Relaxed crystal structures

Hf6Sn3C4 (P63/mmc), relaxed in r2SCAN:
{"group": "P6_3/mmc", "cell": {"a": 3.334, "c": 44.408}, "sites": [["Sn", "4f", "1/3", "2/3", 0.0286], ["Hf", "4e", 0, 0, 0.0826], ["C", "4f", "2/3", "1/3", 0.1086], ["Hf", "4f", "1/3", "2/3", 0.1395], ["C", "4e", 0, 0, 0.1704], ["Hf", "4f", "2/3", "1/3", 0.1961], ["Sn", "2c", "1/3", "2/3", 0.25]]}

Hf3Sn2C2 (R-3m), relaxed in r2SCAN:
{"group": "R-3m", "cell": {"a": 3.295, "c": 40.871}, "sites": [["Hf", "3a", 0, 0, 0], ["Hf", "6c", 0, 0, 0.2709], ["Sn", "6c", 0, 0, 0.1251], ["C", "6c", 0, 0, 0.3672]]}

Hf6Pb3C4 (P-6m2), relaxed in r2SCAN:
{"group": "P-6m2", "cell": {"a": 3.337, "c": 23.798}, "sites": [["Pb", "1a", 0, 0, 0], ["Hf", "2h", "1/3", "2/3", 0.104], ["C", "2i", "2/3", "1/3", 0.1513], ["Hf", "2g", 0, 0, 0.2094], ["C", "2h", "1/3", "2/3", 0.2672], ["Hf", "2i", "2/3", "1/3", 0.3152], ["Pb", "2g", 0, 0, 0.4265]]}

Hf6Sn3C4 (P-6m2), relaxed in PBEsol:
{"group": "P-6m2", "cell": {"a": 3.302, "c": 22.315}, "sites": [["Sn", "1a", 0, 0, 0], ["Hf", "2h", "1/3", "2/3", 0.1068], ["C", "2i", "2/3", "1/3", 0.1585], ["Hf", "2g", 0, 0, 0.2193], ["C", "2h", "1/3", "2/3", 0.2805], ["Hf", "2i", "2/3", "1/3", 0.3323], ["Sn", "2g", 0, 0, 0.4367]]}

Hf3In2C2 (P-3m1), relaxed in PBEsol:
{"group": "P-3m1", "cell": {"a": 3.293, "c": 12.711}, "sites": [["Hf", "1a", 0, 0, 0], ["Hf", "2d", "2/3", "1/3", 0.1974], ["In", "2c", 0, 0, 0.3902], ["C", "2d", "1/3", "2/3", 0.108]]}

Hf9C6As4 (P-3m1), relaxed in r2SCAN:
{"group": "P-3m1", "cell": {"a": 3.39, "c": 28.736}, "sites": [["Hf", "1a", 0, 0, 0], ["C", "2d", "1/3", "2/3", 0.0474], ["Hf", "2d", "2/3", "1/3", 0.0881], ["As", "2c", 0, 0, 0.1539], ["Hf", "2d", "2/3", "1/3", 0.2193], ["C", "2d", "1/3", "2/3", 0.2602], ["Hf", "2c", 0, 0, 0.3074], ["C", "2d", "2/3", "1/3", 0.355], ["Hf", "2d", "1/3", "2/3", 0.3955], ["As", "2c", 0, 0, 0.4605]]}

Hf9C6As4 (P-3m1), relaxed in PBEsol:
{"group": "P-3m1", "cell": {"a": 3.35, "c": 28.779}, "sites": [["Hf", "1a", 0, 0, 0], ["C", "2d", "1/3", "2/3", 0.047], ["Hf", "2d", "2/3", "1/3", 0.0874], ["As", "2c", 0, 0, 0.1538], ["Hf", "2d", "2/3", "1/3", 0.2199], ["C", "2d", "1/3", "2/3", 0.2605], ["Hf", "2c", 0, 0, 0.3072], ["C", "2d", "2/3", "1/3", 0.3544], ["Hf", "2d", "1/3", "2/3", 0.3948], ["As", "2c", 0, 0, 0.4603]]}

Hf10C6As5 (P-6m2), relaxed in r2SCAN:
{"group": "P-6m2", "cell": {"a": 3.411, "c": 32.237}, "sites": [["As", "1a", 0, 0, 0], ["Hf", "2h", "1/3", "2/3", 0.0583], ["C", "2i", "2/3", "1/3", 0.0944], ["Hf", "2g", 0, 0, 0.1365], ["C", "2h", "1/3", "2/3", 0.1788], ["Hf", "2i", "2/3", "1/3", 0.2148], ["As", "2g", 0, 0, 0.2734], ["Hf", "2i", "2/3", "1/3", 0.3306], ["C", "2h", "1/3", "2/3", 0.3693], ["Hf", "2g", 0, 0, 0.4074], ["As", "2i", "2/3", "1/3", 0.4646]]}

Hf12C8As5 (P-6m2), relaxed in r2SCAN:
{"group": "P-6m2", "cell": {"a": 3.388, "c": 37.614}, "sites": [["As", "1a", 0, 0, 0], ["Hf", "2h", "1/3", "2/3", 0.0502], ["C", "2i", "2/3", "1/3", 0.0813], ["Hf", "2g", 0, 0, 0.1176], ["C", "2h", "1/3", "2/3", 0.1538], ["Hf", "2i", "2/3", "1/3", 0.1849], ["As", "2g", 0, 0, 0.2352], ["Hf", "2i", "2/3", "1/3", 0.2853], ["C", "2h", "1/3", "2/3", 0.3166], ["Hf", "2g", 0, 0, 0.3526], ["C", "2i", "2/3", "1/3", 0.389], ["Hf", "2h", "1/3", "2/3", 0.4199], ["As", "2g", 0, 0, 0.4698]]}

Hf3C2As2 (R-3m), relaxed in PBEsol:
{"group": "R-3m", "cell": {"a": 3.298, "c": 33.218}, "sites": [["Hf", "3a", 0, 0, 0], ["Hf", "6c", 0, 0, 0.4097], ["As", "6c", 0, 0, 0.138], ["C", "6c", 0, 0, 0.2925]]}

Hf10C6As5 (P2/m), relaxed in r2SCAN:
{"group": "P2/m", "cell": {"a": 5.849, "b": 3.386, "c": 33.797, "beta": 92.88}, "sites": [["As", "1a", 0, 0, 0], ["As", "1e", 0.5, 0.5, 0], ["Hf", "2m", 0.3493, 0, 0.0559], ["Hf", "2n", 0.8492, 0.5, 0.0558], ["C", "2m", 0.6932, 0, 0.0906], ["C", "2n", 0.1927, 0.5, 0.0905], ["Hf", "2m", 0.0369, 0, 0.1311], ["Hf", "2n", 0.539, 0.5, 0.1312], ["C", "2m", 0.3848, 0, 0.1714], ["C", "2n", 0.881, 0.5, 0.1715], ["Hf", "2m", 0.7279, 0, 0.2073], ["Hf", "2n", 0.2252, 0.5, 0.2057], ["As", "2m", 0.0924, 0, 0.2633], ["As", "2n", 0.5615, 0.5, 0.2651], ["Hf", "2m", 0.7691, 0, 0.3156], ["As", "2m", 0.4464, 0, 0.3679], ["As", "2n", 0.9769, 0.5, 0.3661], ["Hf", "2m", 0.8099, 0, 0.4238], ["Hf", "2n", 0.3127, 0.5, 0.4251], ["C", "2m", 0.1535, 0, 0.4596], ["C", "2n", 0.6568, 0.5, 0.4596], ["Hf", "1g", 0.5, 0, 0.5], ["Hf", "1f", 0, 0.5, 0.5]]}

Hf10C6As5 (P63/mmc), relaxed in r2SCAN:
{"group": "P6_3/mmc", "cell": {"a": 3.393, "c": 64.442}, "sites": [["As", "4f", "1/3", "2/3", 0.0145], ["Hf", "4e", 0, 0, 0.0457], ["C", "4f", "2/3", "1/3", 0.0649], ["Hf", "4f", "1/3", "2/3", 0.0839], ["As", "4e", 0, 0, 0.1129], ["Hf", "4f", "1/3", "2/3", 0.1422], ["C", "4f", "2/3", "1/3", 0.1603], ["Hf", "4e", 0, 0, 0.1815], ["C", "4f", "1/3", "2/3", 0.2026], ["Hf", "4f", "2/3", "1/3", 0.2207], ["As", "2b", 0, 0, 0.25]]}
